Relaxed structures from a DFT study of Cr at the coincidence interface of Cu(111) with Al-terminated α-Al2O3(0001)

They can include metastable forms and reference structures, such as a clean host or a free molecule. Learned potentials proposed many of the starting structures, and made any amorphous part.

A periodic cell (CrCu107, net moment 4 μB), relaxed in r2SCAN:
108
Lattice="10.727 0 0 0 10.727 0 0 0 10.727" pbc="T T T"
Cu 3.581 0 0
Cr 7.151 0 0
Cu 10.72 -0.001 0
Cu 1.787 1.787 0
Cu 5.336 1.814 0.001
Cu 8.964 1.814 0
Cu 0.009 3.586 0
Cu 3.565 3.585 0
Cu 7.151 3.569 0
Cu 1.787 5.363 0
Cu 5.364 5.363 0
Cu 8.938 5.364 0
Cu 0.01 7.141 0
Cu 3.565 7.141 0
Cu 7.151 7.157 0
Cu 1.787 8.94 0
Cu 5.337 8.912 0
Cu 8.965 8.913 -0.001
Cu 1.787 0 1.787
Cu 5.337 0 1.814
Cu 8.964 0 1.813
Cu 0.006 1.792 1.792
Cu 3.568 1.792 1.793
Cu 7.15 1.814 1.814
Cu 1.787 3.578 1.79
Cu 5.358 3.582 1.793
Cu 8.943 3.583 1.792
Cu 0.002 5.363 1.79
Cu 3.572 5.364 1.791
Cu 7.151 5.363 1.787
Cu 1.787 7.149 1.79
Cu 5.358 7.144 1.793
Cu 8.943 7.144 1.793
Cu 0.006 8.934 1.793
Cu 3.568 8.934 1.792
Cu 7.15 8.913 1.814
Cu 0.01 0 3.586
Cu 3.564 0 3.586
Cu 7.151 0 3.569
Cu 1.787 1.79 3.578
Cu 5.358 1.792 3.583
Cu 8.943 1.792 3.582
Cu 0.001 3.578 3.578
Cu 3.572 3.578 3.578
Cu 7.151 3.586 3.586
Cu 1.787 5.364 3.578
Cu 5.36 5.363 3.578
Cu 8.941 5.364 3.578
Cu 0.002 7.149 3.578
Cu 3.573 7.149 3.578
Cu 7.151 7.141 3.586
Cu 1.788 8.936 3.578
Cu 5.358 8.934 3.583
Cu 8.943 8.935 3.582
Cu 1.787 0 5.364
Cu 5.364 0 5.364
Cu 8.938 0 5.363
Cu 0.001 1.79 5.363
Cu 3.573 1.791 5.364
Cu 7.151 1.787 5.363
Cu 1.787 3.578 5.363
Cu 5.361 3.578 5.364
Cu 8.941 3.578 5.364
Cu 0.001 5.364 5.364
Cu 3.573 5.363 5.364
Cu 7.151 5.363 5.364
Cu 1.788 7.149 5.364
Cu 5.36 7.149 5.364
Cu 8.941 7.149 5.364
Cu 0.002 8.936 5.363
Cu 3.573 8.936 5.364
Cu 7.151 8.939 5.364
Cu 0.01 0 7.141
Cu 3.565 0 7.141
Cu 1.787 1.791 7.149
Cu 5.359 1.792 7.145
Cu 8.943 1.792 7.144
Cu 0.002 3.578 7.149
Cu 3.573 3.578 7.149
Cu 7.151 3.586 7.141
Cu 1.788 5.363 7.149
Cu 5.36 5.363 7.149
Cu 8.941 5.364 7.149
Cu 0.002 7.149 7.149
Cu 3.573 7.148 7.149
Cu 7.151 7.14 7.141
Cu 1.788 8.936 7.149
Cu 5.359 8.934 7.145
Cu 8.943 8.934 7.144
Cu 7.151 0 7.158
Cu 1.788 0 8.94
Cu 5.338 -0.001 8.914
Cu 8.964 0 8.913
Cu 0.006 1.792 8.935
Cu 3.569 1.792 8.934
Cu 7.151 1.814 8.913
Cu 1.788 3.577 8.937
Cu 5.359 3.583 8.934
Cu 8.943 3.582 8.934
Cu 0.002 5.363 8.936
Cu 3.573 5.363 8.937
Cu 7.151 5.363 8.94
Cu 1.787 7.149 8.937
Cu 5.359 7.144 8.935
Cu 8.944 7.144 8.934
Cu 0.006 8.934 8.934
Cu 3.569 8.934 8.935
Cu 7.151 8.912 8.913

A periodic cell (CrCu108, net moment 4.1 μB), relaxed in r2SCAN:
109
Lattice="10.727 0 0 0 10.727 0 0 0 10.727" pbc="T T T"
Cu 3.685 8.942 1.505
Cu 10.558 8.944 1.51
Cu 5.349 0.038 1.735
Cu 8.863 0.054 1.723
Cu 3.533 1.827 1.732
Cu 7.106 1.818 1.741
Cu 10.689 1.824 1.735
Cu 5.322 3.579 1.738
Cu 8.896 3.579 1.746
Cu 3.532 5.331 1.732
Cu 7.106 5.34 1.741
Cu 10.689 5.333 1.734
Cu 5.348 7.119 1.735
Cu 8.864 7.104 1.722
Cu 7.082 8.941 1.74
Cu 1.745 3.578 1.763
Cu 1.756 7.229 1.847
Cu 1.756 10.656 1.848
Cu 7.077 0.037 3.561
Cu 3.689 0.273 3.558
Cu 10.561 0.263 3.562
Cu 1.752 1.825 3.56
Cu 5.387 1.887 3.56
Cu 8.828 1.855 3.561
Cu 3.54 3.579 3.56
Cu 7.118 3.579 3.56
Cu 10.673 3.579 3.56
Cu 1.752 5.333 3.56
Cu 5.387 5.272 3.56
Cu 8.828 5.301 3.56
Cu 3.686 6.888 3.559
Cu 10.56 6.893 3.561
Cu 7.081 7.12 3.56
Cu 0.742 8.94 3.556
Cu 2.843 8.945 3.562
Cu 5.322 8.941 3.559
Cr 8.896 8.943 3.562
Cu 1.759 7.23 5.272
Cu 1.76 10.656 5.273
Cu 5.346 0.04 5.385
Cu 8.862 0.053 5.399
Cu 3.532 1.827 5.388
Cu 7.105 1.817 5.38
Cu 10.689 1.825 5.386
Cu 1.745 3.579 5.357
Cu 5.322 3.58 5.382
Cu 8.896 3.578 5.375
Cu 3.531 5.332 5.387
Cu 7.106 5.34 5.38
Cu 10.688 5.333 5.386
Cu 5.348 7.117 5.384
Cu 8.862 7.106 5.399
Cu 7.077 8.943 5.381
Cu 3.689 8.94 5.617
Cu 10.563 8.944 5.607
Cu 1.746 1.781 7.126
Cu 1.745 5.377 7.125
Cu 3.532 0.043 7.172
Cu 7.105 0.034 7.163
Cu 10.689 0.041 7.168
Cu 5.316 1.812 7.157
Cu 8.901 1.816 7.162
Cu 3.518 3.579 7.155
Cu 7.109 3.579 7.157
Cu 10.699 3.579 7.154
Cu 5.317 5.346 7.158
Cu 8.901 5.341 7.161
Cu 3.533 7.114 7.172
Cu 7.106 7.123 7.162
Cu 10.689 7.117 7.168
Cu 1.753 8.943 7.169
Cu 5.387 8.942 7.232
Cu 8.828 8.943 7.198
Cu 1.745 0.011 8.923
Cu 5.322 0.037 8.925
Cu 8.896 0.03 8.923
Cu 3.518 1.81 8.924
Cu 7.109 1.811 8.924
Cu 10.699 1.808 8.924
Cu 1.744 3.579 8.924
Cu 5.312 3.579 8.924
Cu 8.907 3.579 8.924
Cu 3.519 5.348 8.924
Cu 7.11 5.346 8.923
Cu 10.699 5.35 8.923
Cu 1.744 7.146 8.923
Cu 5.323 7.121 8.925
Cu 8.897 7.128 8.923
Cu 3.541 8.942 8.925
Cu 7.118 8.942 8.924
Cu 10.673 8.943 8.922
Cu 5.387 8.942 10.618
Cu 8.827 8.942 10.646
Cu 3.531 0.043 10.676
Cu 7.106 0.034 10.686
Cu 10.689 0.042 10.678
Cu 1.745 1.781 10.721
Cu 5.317 1.812 10.691
Cu 8.901 1.816 10.686
Cu 3.519 3.579 10.692
Cu 7.11 3.579 10.69
Cu 10.699 3.579 10.694
Cu 5.317 5.346 10.69
Cu 8.902 5.341 10.686
Cu 1.746 5.377 10.721
Cu 3.532 7.115 10.676
Cu 7.107 7.123 10.685
Cu 10.688 7.117 10.677
Cu 1.751 8.942 10.678

A periodic cell (Al32CrCu94O48, net moment 3.4 μB), relaxed in r2SCAN with the first 29 atoms held:
175
Lattice="8.8491 2.1896 0 -6.3208 6.5688 0 0 0 25.072" pbc="T T T"
O 0.329 1.472 20.946
O -5.209 5.547 20.946
O 1.09 8.306 20.946
O -2.054 2.278 20.986
O 4.766 2.576 20.965
O 2.378 3.343 20.965
O -0.176 3.919 20.971
O -2.837 4.761 20.971
O 4.236 5.027 20.965
O 1.584 5.838 20.986
O -0.777 6.645 20.971
O -3.319 7.209 20.986
Al 1.89 1.812 21.514
Al 6.335 2.918 21.514
Al -1.263 5.108 21.515
Al 3.155 6.215 21.514
Cu -2.489 2.88 23.58
Cu 0.013 2.957 23.582
Cu -3.765 5.079 23.582
Cu 1.279 5.161 23.58
Cu -2.58 7.284 23.58
Cu -0.038 7.289 23.582
Cu 2.517 2.939 23.73
Cu 5.046 2.898 23.73
Cu 3.817 5.109 23.73
Cu 1.235 0.764 23.788
Cu 7.571 2.875 23.788
Cu 2.574 7.307 23.788
Cu -1.263 5.108 23.91
Cu -1.24 2.207 0.646
Cu -3.766 6.536 0.646
Cu 1.247 6.559 0.649
Cu 1.259 2.199 0.69
Cu 3.788 2.174 0.66
Cu 6.325 2.157 0.688
Cu -2.547 4.334 0.687
Cu 0.058 4.364 0.681
Cu 2.543 4.386 0.663
Cu 5.08 4.361 0.66
Cu -6.309 6.561 0.729
Cu -1.269 6.604 0.688
Cu 3.827 6.566 0.688
Cu 0.018 1.448 2.744
Cu 2.541 1.435 2.717
Cu 5.068 1.452 2.741
Cu -1.241 3.635 2.723
Cu 1.293 3.635 2.741
Cu 3.812 3.631 2.721
Cu 6.348 3.63 2.716
Cu -5.033 5.817 2.743
Cu -2.509 5.816 2.724
Cu 0.012 5.82 2.723
Cu 2.543 5.829 2.718
Cu 5.07 5.809 2.743
Cu 1.279 8.008 2.743
Cu 1.289 0.702 4.8
Cu -2.499 2.89 4.789
Cu 0.023 2.895 4.793
Cu 2.551 2.897 4.789
Cu 5.081 2.897 4.792
Cu 7.611 2.897 4.802
Cu -3.765 5.084 4.792
Cu -1.24 5.083 4.793
Cu 1.289 5.09 4.791
Cu 3.816 5.082 4.791
Cu -2.508 7.274 4.788
Cu 0.025 7.271 4.786
Cu 2.551 7.274 4.803
Cu 3.801 2.164 6.846
Cu 6.355 2.156 6.845
Cu -2.499 4.348 6.847
Cu 0.029 4.339 6.846
Cu -1.229 6.536 6.84
Cu -1.235 2.156 6.88
Cu 1.293 2.155 6.852
Cu 5.095 4.335 6.855
Cu 2.565 4.363 6.857
Cu -6.288 6.536 6.866
Cu -3.759 6.537 6.87
Cu 1.295 6.536 6.871
Cu 3.823 6.538 6.85
Cu 5.051 1.44 8.849
Cu 0.045 1.405 8.93
Cu -1.255 3.621 8.92
Cu 1.329 3.628 8.881
Cu 3.829 3.611 8.91
Cu -5.023 5.795 8.92
Cu -2.455 5.815 8.914
Cu 0.043 5.757 8.906
Cu 5.1 5.766 8.874
Cu 1.313 8.002 8.918
Cu 2.549 1.41 8.963
Cu 6.375 3.584 8.97
Cu 2.569 5.825 8.968
Cu 0.108 2.922 10.828
Cu -3.712 4.973 10.827
Cu -0.052 7.28 10.775
Cu 5.083 2.837 10.992
Cu 2.558 2.888 10.971
Cu 3.867 5.076 10.967
Cu 1.295 0.666 11.07
Cu -2.482 2.85 11.066
Cu 7.655 2.84 11.149
Cu -1.196 5.058 11.098
Cu 1.329 5.085 11.114
Cu -2.492 7.237 11.101
Cu 2.572 7.289 11.096
Cu -0.836 2.466 12.844
Cu -3.813 6.02 12.842
Cu 3.805 3.644 12.858
Cr 0.689 6.866 12.965
Al 0.023 0.045 13.584
Al 4.376 1.105 13.602
Al 1.285 4.311 13.585
Al 5.667 5.487 13.613
O 0.75 2.848 14.32
O 5.198 3.973 14.347
O -4.241 4.484 14.303
O 0.228 5.551 14.323
O 2.023 7.267 14.323
O -0.34 7.966 14.281
O -1.065 1.154 14.374
O 3.358 2.278 14.362
O -1.633 3.621 14.354
O 2.799 4.705 14.354
O -2.38 6.172 14.365
O -4.785 6.907 14.379
Al 1.884 1.837 15.306
Al 6.309 2.917 15.289
Al -1.276 5.108 15.294
Al 3.17 6.199 15.282
Al -0.641 2.554 15.625
Al 3.787 3.652 15.63
Al -3.795 5.844 15.626
Al 0.633 6.93 15.705
O 7.299 1.9 16.541
O 4.945 2.567 16.529
O 2.286 3.189 16.55
O -0.28 4.097 16.531
O 6.708 4.277 16.548
O -2.645 4.771 16.547
O 4.143 5.186 16.541
O 1.789 5.857 16.543
O -0.877 6.471 16.544
O 3.541 7.563 16.527
O 2.871 0.806 16.554
O 0.514 1.494 16.552
Al 0.003 0.005 17.46
Al 4.414 1.097 17.47
Al 1.261 4.374 17.47
Al 5.688 5.474 17.463
Al 1.895 1.826 17.912
Al 6.317 2.924 17.911
Al -1.27 5.106 17.914
Al 3.164 6.201 17.908
O -0.977 1.038 18.757
O 3.45 2.132 18.766
O 0.849 3.019 18.76
O -1.777 3.608 18.764
O 5.274 4.113 18.763
O -4.133 4.323 18.757
O 2.647 4.705 18.765
O 0.288 5.415 18.761
O -2.305 6.302 18.767
O -4.934 6.892 18.756
O 2.115 7.393 18.75
O -0.512 7.987 18.754
Al -0.635 2.553 19.807
Al 3.792 3.65 19.817
Al -3.79 5.841 19.807
Al 0.634 6.93 19.806
Al 4.432 1.1 20.044
Al 1.266 4.37 20.044
Al 5.681 5.476 20.043
Al -6.32 6.568 20.028

A periodic cell (Al32CrCu94O48, net moment 3.5 μB), relaxed in r2SCAN with the first 29 atoms held:
175
Lattice="8.8491 2.1896 0 -6.3208 6.5688 0 0 0 25.072" pbc="T T T"
O 0.329 1.472 20.946
O -5.209 5.547 20.946
O 1.09 8.306 20.946
O -2.054 2.278 20.986
O 4.766 2.576 20.965
O 2.378 3.343 20.965
O -0.176 3.919 20.971
O -2.837 4.761 20.971
O 4.236 5.027 20.965
O 1.584 5.838 20.986
O -0.777 6.645 20.971
O -3.319 7.209 20.986
Al 1.89 1.812 21.514
Al 6.335 2.918 21.514
Al -1.263 5.108 21.515
Al 3.155 6.215 21.514
Cu -2.489 2.88 23.58
Cu 0.013 2.957 23.582
Cu -3.765 5.079 23.582
Cu 1.279 5.161 23.58
Cu -2.58 7.284 23.58
Cu -0.038 7.289 23.582
Cu 2.517 2.939 23.73
Cu 5.046 2.898 23.73
Cu 3.817 5.109 23.73
Cu 1.235 0.764 23.788
Cu 7.571 2.875 23.788
Cu 2.574 7.307 23.788
Cu -1.263 5.108 23.91
Cu -1.248 2.211 0.645
Cu -3.776 6.539 0.644
Cu 1.237 6.563 0.645
Cu 1.249 2.202 0.688
Cu 3.778 2.179 0.659
Cu 6.317 2.161 0.687
Cu -2.556 4.337 0.683
Cu 0.049 4.368 0.683
Cu 2.533 4.391 0.659
Cu 5.071 4.364 0.659
Cu -1.281 6.609 0.684
Cu 3.817 6.571 0.688
Cu 2.53 8.754 0.731
Cu 2.523 1.441 2.714
Cu -0.001 1.456 2.744
Cu 5.048 1.459 2.739
Cu -1.259 3.643 2.718
Cu 1.277 3.641 2.738
Cu 3.793 3.639 2.718
Cu 6.33 3.637 2.714
Cu -5.051 5.826 2.744
Cu -2.527 5.822 2.718
Cu -0.006 5.83 2.719
Cu 2.525 5.837 2.714
Cu 5.052 5.816 2.738
Cu 1.259 8.014 2.743
Cu 1.263 0.714 4.8
Cu -2.525 2.903 4.784
Cu -0.004 2.908 4.788
Cu 2.527 2.905 4.785
Cu 5.054 2.908 4.786
Cu 7.584 2.907 4.801
Cu -3.792 5.095 4.789
Cu -1.267 5.095 4.782
Cu 1.26 5.102 4.784
Cu 3.788 5.094 4.785
Cu -2.536 7.28 4.784
Cu -0.005 7.283 4.789
Cu 2.523 7.285 4.8
Cu 1.256 2.171 6.846
Cu 3.772 2.169 6.839
Cu 6.317 2.171 6.846
Cu -2.531 4.368 6.84
Cu -0.012 4.361 6.84
Cu 2.528 4.376 6.84
Cu 5.061 4.351 6.84
Cu -1.267 6.546 6.84
Cu 3.787 6.554 6.844
Cu -1.269 2.173 6.871
Cu -3.798 6.549 6.872
Cu 1.255 6.553 6.869
Cu 2.523 8.741 6.867
Cu 0.002 1.427 8.926
Cu 2.499 1.433 8.949
Cu 5.02 1.441 8.858
Cu -1.306 3.642 8.917
Cu 3.786 3.626 8.878
Cu 1.277 3.652 8.859
Cu -5.075 5.812 8.928
Cu -2.507 5.838 8.921
Cu -0.004 5.779 8.917
Cu 2.525 5.84 8.945
Cu 5.061 5.791 8.858
Cu 1.259 8.02 8.928
Cu 6.33 3.612 8.952
Cu 0.048 2.966 10.817
Cu -3.765 5.001 10.829
Cu -0.097 7.28 10.822
Cu 5.037 2.84 10.944
Cu 2.485 2.931 10.946
Cu 3.832 5.1 10.933
Cu 1.228 0.696 11.088
Cu -2.548 2.856 11.103
Cu 7.601 2.875 11.094
Cu -1.273 5.079 11.076
Cu 1.293 5.098 11.103
Cu -2.563 7.298 11.097
Cu 2.529 7.304 11.083
Cu -0.822 2.415 12.836
Cu -3.813 6.057 12.839
Cu 0.844 6.834 12.837
Cr 3.796 3.647 12.969
Al -3.144 3.35 13.598
Al 1.2 4.354 13.6
Al -6.319 6.566 13.618
Al -1.843 7.614 13.595
O 3.398 2.272 14.315
O 0.764 2.848 14.32
O 5.182 3.991 14.317
O -4.231 4.479 14.321
O 2.803 4.677 14.317
O -0.322 7.991 14.32
O -1.064 1.156 14.373
O -1.614 3.613 14.364
O 0.207 5.549 14.364
O -2.38 6.158 14.363
O -4.783 6.909 14.372
O 2.059 7.254 14.371
Al 1.889 1.833 15.291
Al 6.317 2.904 15.292
Al -1.263 5.107 15.31
Al 3.175 6.204 15.292
Al -0.634 2.551 15.627
Al -3.79 5.841 15.627
Al 0.636 6.929 15.627
Al 3.794 3.647 15.703
O 2.885 0.816 16.535
O 0.522 1.488 16.549
O 7.299 1.893 16.549
O 4.946 2.57 16.539
O 2.284 3.188 16.539
O 6.7 4.276 16.535
O 4.151 5.185 16.539
O 1.796 5.851 16.535
O 3.56 7.561 16.549
O -0.283 4.082 16.552
O -2.641 4.771 16.552
O -0.865 6.468 16.552
Al -3.152 3.286 17.47
Al 1.259 4.382 17.47
Al -6.32 6.567 17.456
Al -1.895 7.654 17.47
Al 1.894 1.821 17.911
Al 6.326 2.916 17.911
Al -1.263 5.108 17.915
Al 3.161 6.207 17.912
O -0.973 1.04 18.756
O 3.451 2.131 18.761
O 0.855 3.018 18.76
O -1.775 3.608 18.767
O 5.279 4.11 18.761
O -4.132 4.319 18.76
O 2.651 4.703 18.761
O 0.292 5.414 18.767
O -2.305 6.301 18.767
O -4.931 6.89 18.756
O 2.115 7.393 18.756
O -0.512 7.987 18.76
Al -0.634 2.554 19.807
Al 3.793 3.648 19.815
Al -3.79 5.84 19.807
Al 0.634 6.93 19.808
Al 4.432 1.1 20.044
Al 1.267 4.37 20.044
Al 5.681 5.476 20.044
Al -6.32 6.568 20.027

A periodic cell (Al32CrCu95O48, net moment 3.5 μB), relaxed in r2SCAN with the first 29 atoms held:
176
Lattice="8.8491 2.1896 0 -6.3208 6.5688 0 0 0 25.072" pbc="T T T"
O 0.329 1.472 20.946
O -5.209 5.547 20.946
O 1.09 8.306 20.946
O -2.054 2.278 20.986
O 4.766 2.576 20.965
O 2.378 3.343 20.965
O -0.176 3.919 20.971
O -2.837 4.761 20.971
O 4.236 5.027 20.965
O 1.584 5.838 20.986
O -0.777 6.645 20.971
O -3.319 7.209 20.986
Al 1.89 1.812 21.514
Al 6.335 2.918 21.514
Al -1.263 5.108 21.515
Al 3.155 6.215 21.514
Cu -2.489 2.88 23.58
Cu 0.013 2.957 23.582
Cu -3.765 5.079 23.582
Cu 1.279 5.161 23.58
Cu -2.58 7.284 23.58
Cu -0.038 7.289 23.582
Cu 2.517 2.939 23.73
Cu 5.046 2.898 23.73
Cu 3.817 5.109 23.73
Cu 1.235 0.764 23.788
Cu 7.571 2.875 23.788
Cu 2.574 7.307 23.788
Cu -1.263 5.108 23.91
Cu -1.258 2.21 0.637
Cu 3.769 2.176 0.648
Cu 2.522 4.39 0.648
Cu 5.062 4.362 0.65
Cu -3.785 6.536 0.634
Cu 1.227 6.562 0.635
Cu 1.238 2.203 0.678
Cu 6.307 2.16 0.677
Cu -2.567 4.334 0.671
Cu 0.04 4.365 0.676
Cu -1.29 6.607 0.676
Cu 3.808 6.568 0.679
Cu 2.521 8.753 0.72
Cu 2.504 1.436 2.692
Cu -0.02 1.454 2.725
Cu 5.03 1.456 2.722
Cu -1.277 3.642 2.701
Cu 1.259 3.639 2.724
Cu 3.772 3.634 2.695
Cu 6.311 3.636 2.695
Cu -5.07 5.822 2.724
Cu -2.546 5.818 2.701
Cu -0.025 5.829 2.704
Cu 2.505 5.834 2.695
Cu 5.034 5.813 2.719
Cu 1.239 8.012 2.722
Cu 3.761 5.084 4.749
Cu 1.236 0.708 4.768
Cu -2.549 2.904 4.753
Cu -0.031 2.906 4.763
Cu 2.501 2.896 4.755
Cu 5.026 2.902 4.756
Cu 7.552 2.907 4.772
Cu -3.818 5.089 4.763
Cu -1.293 5.095 4.764
Cu 1.233 5.1 4.76
Cu -2.563 7.274 4.756
Cu -0.031 7.28 4.768
Cu 2.492 7.28 4.766
Cu -1.306 2.175 6.836
Cu 1.22 2.164 6.806
Cu 3.741 2.158 6.803
Cu 6.277 2.17 6.822
Cu 5.034 4.347 6.79
Cu -2.56 4.365 6.815
Cu -0.046 4.359 6.811
Cu 2.491 4.361 6.796
Cu -3.833 6.542 6.83
Cu -1.302 6.549 6.817
Cu 1.217 6.548 6.843
Cu 3.746 6.537 6.789
Cu 2.478 8.735 6.813
Cu 1.226 3.646 8.819
Cu 3.766 3.63 8.804
Cu -5.142 5.787 8.83
Cu 5.023 5.782 8.797
Cu -0.051 1.417 8.862
Cu 2.453 1.427 8.899
Cu 4.969 1.443 8.851
Cu -1.328 3.631 8.908
Cu 6.295 3.617 8.918
Cu -2.55 5.838 8.883
Cu -0.061 5.777 8.889
Cu 2.467 5.813 8.89
Cu 1.201 8.009 8.892
Cu -3.866 4.997 10.73
Cu 0.063 2.906 10.821
Cu 2.523 3.011 10.823
Cu -0.181 7.262 10.816
Cu 1.156 0.57 10.935
Cu 5.016 2.868 10.914
Cu 3.767 5.119 10.852
Cu 7.541 2.845 11.041
Cu 2.423 7.25 11.002
Cu -2.61 2.882 11.051
Cu -1.361 5.056 11.055
Cu 1.189 5.095 11.065
Cu -2.634 7.309 11.092
Cu -0.971 2.339 12.764
Cu 3.828 3.752 12.774
Cu -3.632 5.87 12.796
Cu 0.82 6.852 12.814
Cr 1.888 1.851 12.876
Al -3.152 3.291 13.638
Al 1.278 4.453 13.597
Al -1.816 7.616 13.577
Al 2.478 8.73 13.571
O 1.515 0.416 14.297
O 3.331 2.198 14.289
O 0.873 2.863 14.269
O -4.208 4.499 14.321
O -0.31 7.995 14.317
O -1.044 1.162 14.39
O -1.59 3.6 14.367
O 5.189 3.965 14.353
O 2.827 4.708 14.359
O 0.21 5.556 14.38
O -2.366 6.171 14.396
O 2.063 7.253 14.371
Al 6.311 2.904 15.296
Al -1.246 5.098 15.312
Al 3.183 6.213 15.297
Al 1.905 1.829 15.437
Al -0.66 2.543 15.633
Al 3.805 3.68 15.626
Al -3.756 5.823 15.634
Al 0.64 6.93 15.634
O 4.927 2.565 16.522
O -0.257 4.068 16.536
O 4.157 5.198 16.547
O 3.569 7.588 16.524
O 2.877 0.79 16.568
O 0.515 1.501 16.56
O 7.298 1.896 16.552
O 2.314 3.193 16.561
O 6.701 4.27 16.555
O -2.622 4.759 16.559
O 1.803 5.867 16.554
O -0.859 6.462 16.562
Al -3.154 3.282 17.48
Al 1.271 4.388 17.474
Al -1.884 7.658 17.475
Al 2.527 8.754 17.464
Al 6.324 2.919 17.914
Al -1.26 5.108 17.922
Al 3.167 6.201 17.914
Al 1.901 1.826 17.973
O -0.971 1.04 18.757
O 3.461 2.132 18.773
O 0.853 3.023 18.767
O -1.771 3.608 18.769
O 5.279 4.11 18.765
O -4.129 4.323 18.759
O 2.653 4.703 18.767
O 0.294 5.413 18.767
O -2.303 6.302 18.771
O -4.932 6.888 18.763
O 2.121 7.393 18.754
O -0.509 7.988 18.759
Al -0.637 2.554 19.815
Al 3.796 3.651 19.824
Al -3.787 5.838 19.815
Al 0.636 6.93 19.81
Al 5.682 5.476 20.049
Al 2.528 8.757 20.034
Al 4.435 1.099 20.051
Al 1.267 4.371 20.05

A periodic cell (Al32CrCu95O48, net moment 3.7 μB), relaxed in r2SCAN with the first 29 atoms held:
176
Lattice="8.8491 2.1896 0 -6.3208 6.5688 0 0 0 25.072" pbc="T T T"
O 0.329 1.472 20.946
O -5.209 5.547 20.946
O 1.09 8.306 20.946
O -2.054 2.278 20.986
O 4.766 2.576 20.965
O 2.378 3.343 20.965
O -0.176 3.919 20.971
O -2.837 4.761 20.971
O 4.236 5.027 20.965
O 1.584 5.838 20.986
O -0.777 6.645 20.971
O -3.319 7.209 20.986
Al 1.89 1.812 21.514
Al 6.335 2.918 21.514
Al -1.263 5.108 21.515
Al 3.155 6.215 21.514
Cu -2.489 2.88 23.58
Cu 0.013 2.957 23.582
Cu -3.765 5.079 23.582
Cu 1.279 5.161 23.58
Cu -2.58 7.284 23.58
Cu -0.038 7.289 23.582
Cu 2.517 2.939 23.73
Cu 5.046 2.898 23.73
Cu 3.817 5.109 23.73
Cu 1.235 0.764 23.788
Cu 7.571 2.875 23.788
Cu 2.574 7.307 23.788
Cu -1.263 5.108 23.91
Cu -1.255 2.191 0.634
Cu 3.773 2.159 0.65
Cu -3.78 6.519 0.632
Cu 1.233 6.539 0.63
Cu 6.311 2.138 0.672
Cu 1.244 2.184 0.677
Cu -2.564 4.315 0.665
Cu 0.045 4.344 0.668
Cu 5.065 4.343 0.652
Cu 2.53 4.37 0.653
Cu -1.285 6.592 0.676
Cu 3.812 6.551 0.677
Cu 2.525 8.735 0.714
Cu -0.014 1.416 2.715
Cu 2.512 1.407 2.695
Cu 5.041 1.422 2.723
Cu -1.271 3.604 2.689
Cu 1.268 3.601 2.719
Cu 3.784 3.599 2.709
Cu 6.318 3.594 2.694
Cu -5.06 5.791 2.717
Cu -2.537 5.786 2.691
Cu -0.013 5.789 2.691
Cu 2.521 5.797 2.696
Cu 5.041 5.779 2.717
Cu 1.252 7.968 2.709
Cu -2.543 2.838 4.74
Cu -0.021 2.846 4.742
Cu -3.809 5.046 4.749
Cu -1.28 5.039 4.735
Cu 1.259 5.045 4.745
Cu -2.556 7.232 4.746
Cu 1.238 0.665 4.766
Cu 5.04 2.847 4.777
Cu 7.567 2.828 4.754
Cu 2.512 2.851 4.772
Cu 3.782 5.036 4.772
Cu -0.011 7.222 4.75
Cu 2.522 7.228 4.766
Cu -1.294 2.048 6.772
Cu 1.229 2.106 6.822
Cu 3.748 2.098 6.83
Cu 6.297 2.08 6.83
Cu -2.558 4.288 6.758
Cu -0.011 4.283 6.755
Cu 2.52 4.305 6.828
Cu 5.05 4.272 6.836
Cu -3.84 6.501 6.807
Cu -1.289 6.487 6.766
Cu 1.266 6.484 6.808
Cu 3.784 6.481 6.825
Cu 2.505 8.654 6.84
Cu -1.301 3.459 8.698
Cu 1.263 3.58 8.848
Cu 0 5.723 8.756
Cu -2.584 5.769 8.759
Cu -0.032 1.313 8.877
Cu 4.985 1.349 8.852
Cu 2.465 1.365 8.945
Cu 3.769 3.538 8.881
Cu -5.083 5.728 8.902
Cu 2.513 5.75 8.925
Cu 5.062 5.706 8.855
Cu 1.234 7.913 8.916
Cu 6.301 3.497 8.951
Cu -1.325 4.875 10.542
Cu 0.008 2.843 10.746
Cu -3.757 4.909 10.835
Cu -0.16 7.109 10.799
Cu 3.79 5.004 10.913
Cu 1.185 0.633 11.048
Cu 4.999 2.733 10.979
Cu 2.479 2.843 10.979
Cu 2.559 7.2 11.008
Cu 7.561 2.728 11.105
Cu -2.559 2.75 11.069
Cu 1.194 5.015 11.118
Cu -2.584 7.141 11.065
Cu -0.815 2.325 12.785
Cu 3.794 3.656 12.841
Cr -1.19 5.274 12.826
Cu -3.927 6.032 12.811
Cu 0.937 7.01 12.774
Al 0.01 0.029 13.644
Al 4.467 1.217 13.575
Al 1.322 4.323 13.602
Al 5.615 5.478 13.583
O 0.762 2.862 14.345
O -1.642 3.717 14.251
O -4.218 4.502 14.342
O 0.173 5.499 14.31
O -2.278 6.189 14.281
O -0.313 8.009 14.342
O -1.052 1.19 14.406
O 3.37 2.291 14.368
O 5.205 3.989 14.368
O 2.822 4.725 14.362
O -4.763 6.911 14.395
O 2.051 7.276 14.39
Al 1.907 1.847 15.309
Al 6.315 2.935 15.312
Al 3.17 6.211 15.306
Al -1.264 5.114 15.418
Al -0.604 2.546 15.633
Al 3.798 3.664 15.642
Al -3.817 5.844 15.64
Al 0.639 6.972 15.629
O 2.901 0.803 16.536
O 6.72 4.314 16.536
O 1.77 5.865 16.532
O 0.537 1.49 16.564
O 7.302 1.918 16.563
O 4.951 2.593 16.558
O 2.295 3.194 16.557
O -0.286 4.081 16.559
O -2.648 4.788 16.553
O 4.143 5.196 16.556
O -0.854 6.48 16.559
O 3.549 7.567 16.561
Al 0.001 0.008 17.474
Al 4.428 1.108 17.475
Al -3.161 3.288 17.476
Al 1.272 4.386 17.474
Al 1.898 1.831 17.919
Al 6.323 2.924 17.919
Al 3.163 6.21 17.918
Al -1.261 5.116 17.966
O -0.973 1.046 18.761
O 3.452 2.134 18.768
O 0.852 3.025 18.762
O -1.777 3.612 18.773
O 5.281 4.117 18.767
O -4.129 4.327 18.762
O 2.65 4.71 18.767
O 0.297 5.419 18.773
O -2.307 6.31 18.772
O -4.928 6.897 18.761
O 2.115 7.397 18.76
O -0.51 7.989 18.764
Al -0.633 2.554 19.815
Al 3.794 3.651 19.819
Al -3.792 5.843 19.815
Al 0.637 6.934 19.815
Al 0.001 0 20.034
Al 4.433 1.102 20.05
Al 1.268 4.37 20.05
Al 5.68 5.477 20.05
